Relaxed crystal structures

LiMoO(PO4) (P-1), relaxed in r2SCAN+U:
{"group": "P-1", "cell": {"a": 7.094, "b": 7.312, "c": 7.938, "alpha": 90.04, "beta": 87.85, "gamma": 63.47}, "sites": [["Li", "2i", 0.1835, 0.3154, 0.4313], ["Li", "2i", 0.3065, 0.7781, 0.0718], ["Mo", "2i", 0.2518, 0.5003, 0.7561], ["Mo", "2i", 0.2526, 0.997, 0.7454], ["P", "2i", 0.2255, 0.7391, 0.4006], ["P", "2i", 0.2766, 0.247, 0.0999], ["O", "2i", 0.0698, 0.3999, 0.1857], ["O", "2i", 0.0742, 0.8502, 0.2593], ["O", "2i", 0.137, 0.6184, 0.5114], ["O", "2i", 0.2337, 0.7746, 0.8353], ["O", "2i", 0.2509, 0.0788, 1.0002], ["O", "2i", 0.2637, 0.2309, 0.6755], ["O", "2i", 0.2586, 0.896, 0.5086], ["O", "2i", 0.3727, 0.355, 0.9844], ["O", "2i", 0.421, 0.152, 0.2499], ["O", "2i", 0.4292, 0.595, 0.3072]]}
